Relaxed structures: P63/mmc Tl(0001) on Fm-3m Au(111)

9 cells of Tl(0001) on 13 of Au(111), with [2-1-10] along [3-41]; the film is strained by −0.1% and −0.1% in the plane and +0.4% along its normal. The learned potential PET-MAD placed the film on the substrate, for up to three pairs of terminations. DFT then relaxed up to 6 Å on each side of the interface, with the rest of the substrate held and the rest of the film rigid, and the same atoms of each slab alone.

The interface (Au65Tl45), relaxed in r2SCAN+rVV10:
110
Lattice="-2.9074 10.0714 0 -7.2684 -7.5535 0 0 0 38.4" pbc="T T F"
Au -7.267 -5.878 7.489
Au -5.813 -3.36 7.489
Au -7.267 -0.842 7.489
Au -4.359 -0.842 7.489
Au -1.452 -0.842 7.489
Au -8.721 1.676 7.489
Au -5.813 1.676 7.489
Au -2.906 1.676 7.489
Au -7.267 4.194 7.489
Au -4.359 4.194 7.489
Au -1.452 4.194 7.489
Au -5.813 6.711 7.489
Au -2.906 6.711 7.489
Au -5.814 -5.04 9.916
Au -7.268 -2.522 9.916
Au -4.361 -2.522 9.916
Au -8.722 -0.004 9.916
Au -5.814 -0.004 9.916
Au -2.907 -0.004 9.916
Au -7.268 2.514 9.916
Au -4.361 2.514 9.916
Au -1.454 2.514 9.916
Au -5.814 5.032 9.916
Au -2.907 5.032 9.916
Au -4.361 7.549 9.916
Au -2.907 10.067 9.916
Au -7.268 -4.196 12.288
Au -4.361 -4.196 12.288
Au -8.722 -1.679 12.288
Au -5.815 -1.679 12.288
Au -2.907 -1.679 12.288
Au -7.268 0.839 12.288
Au -4.361 0.839 12.288
Au -1.454 0.839 12.288
Au -8.722 3.357 12.288
Au -5.815 3.357 12.288
Au -2.907 3.357 12.288
Au -4.361 5.875 12.288
Au -2.907 8.393 12.288
Au -7.27 -5.869 14.645
Au -5.824 -3.357 14.623
Au -4.371 -0.818 14.634
Au -1.454 -0.802 14.634
Au -7.248 4.192 14.626
Au -4.34 4.213 14.637
Au -5.81 6.738 14.613
Au -2.895 6.744 14.642
Au -7.277 -0.832 14.655
Au -8.707 1.69 14.658
Au -5.795 1.686 14.656
Au -2.903 1.7 14.655
Au -1.457 4.2 14.653
Au -5.772 -5.069 16.997
Au -7.282 -2.569 17.041
Au -4.405 -2.518 16.988
Au -3.006 0.037 17.045
Au -5.782 5.119 16.995
Au -2.893 5.152 17.049
Au -4.414 7.653 16.998
Au -5.875 -0.015 17.057
Au -0.012 0.028 17.061
Au -8.741 0.066 17.106
Au -1.454 2.511 17.099
Au -7.207 2.551 17.065
Au -4.34 2.615 17.075
Tl -7.508 -1.216 19.599
Tl -1.669 0.428 19.603
Tl -5.102 1.222 19.599
Tl -8.587 2.037 19.611
Tl -2.73 3.72 19.582
Tl -6.597 -4.523 19.654
Tl -4.069 -2.084 19.736
Tl -6.201 4.493 19.707
Tl -3.671 7.004 19.656
Tl -7.057 -6.651 22.423
Tl -8.087 -3.311 22.421
Tl -9.02 0.024 22.42
Tl -3.2 1.689 22.408
Tl -6.603 2.489 22.435
Tl -4.18 5.034 22.441
Tl -4.656 -4.171 22.487
Tl -2.186 -1.63 22.465
Tl -5.641 -0.831 22.451
Tl -6.595 -4.707 25.192
Tl -4.173 -2.189 25.192
Tl -7.564 -1.35 25.192
Tl -1.75 0.329 25.192
Tl -5.142 1.168 25.192
Tl -8.534 2.007 25.192
Tl -2.719 3.686 25.192
Tl -6.111 4.525 25.192
Tl -3.688 7.043 25.192
Tl -7.082 -6.668 27.958
Tl -4.659 -4.151 27.958
Tl -8.051 -3.311 27.958
Tl -2.236 -1.633 27.958
Tl -5.628 -0.793 27.958
Tl -9.02 0.046 27.958
Tl -3.205 1.724 27.958
Tl -6.597 2.564 27.958
Tl -4.174 5.082 27.958
Tl -6.595 -4.707 30.771
Tl -4.172 -2.19 30.771
Tl -7.564 -1.35 30.771
Tl -1.749 0.328 30.771
Tl -5.141 1.168 30.771
Tl -8.533 2.007 30.771
Tl -2.719 3.685 30.771
Tl -6.11 4.525 30.771
Tl -3.688 7.042 30.771

The strained slab of P63/mmc Tl(0001) alone (Tl45), relaxed in r2SCAN+rVV10:
45
Lattice="-2.9074 10.0714 0 -7.2684 -7.5535 0 0 0 25.6" pbc="T T F"
Tl -6.603 -4.624 7.345
Tl -4.176 -2.102 7.347
Tl -7.56 -1.261 7.343
Tl -1.76 0.411 7.346
Tl -5.147 1.265 7.344
Tl -8.543 2.093 7.346
Tl -2.719 3.774 7.345
Tl -6.118 4.618 7.345
Tl -3.687 7.126 7.344
Tl -7.098 -6.627 10.113
Tl -4.679 -4.107 10.114
Tl -8.065 -3.264 10.113
Tl -2.243 -1.598 10.114
Tl -5.633 -0.747 10.113
Tl -9.028 0.084 10.113
Tl -3.216 1.766 10.113
Tl -6.614 2.607 10.113
Tl -4.192 5.119 10.113
Tl -6.59 -4.71 12.804
Tl -4.167 -2.192 12.804
Tl -7.559 -1.353 12.804
Tl -1.744 0.325 12.804
Tl -5.136 1.165 12.804
Tl -8.528 2.004 12.804
Tl -2.713 3.683 12.804
Tl -6.105 4.522 12.804
Tl -3.683 7.04 12.804
Tl -7.076 -6.671 15.57
Tl -4.653 -4.154 15.57
Tl -8.045 -3.314 15.57
Tl -2.23 -1.636 15.57
Tl -5.622 -0.797 15.57
Tl -9.014 0.043 15.57
Tl -3.199 1.721 15.57
Tl -6.591 2.561 15.57
Tl -4.168 5.078 15.57
Tl -6.589 -4.711 18.383
Tl -4.167 -2.193 18.383
Tl -7.558 -1.354 18.383
Tl -1.744 0.325 18.383
Tl -5.136 1.164 18.383
Tl -8.528 2.004 18.383
Tl -2.713 3.682 18.383
Tl -6.105 4.521 18.383
Tl -3.682 7.039 18.383
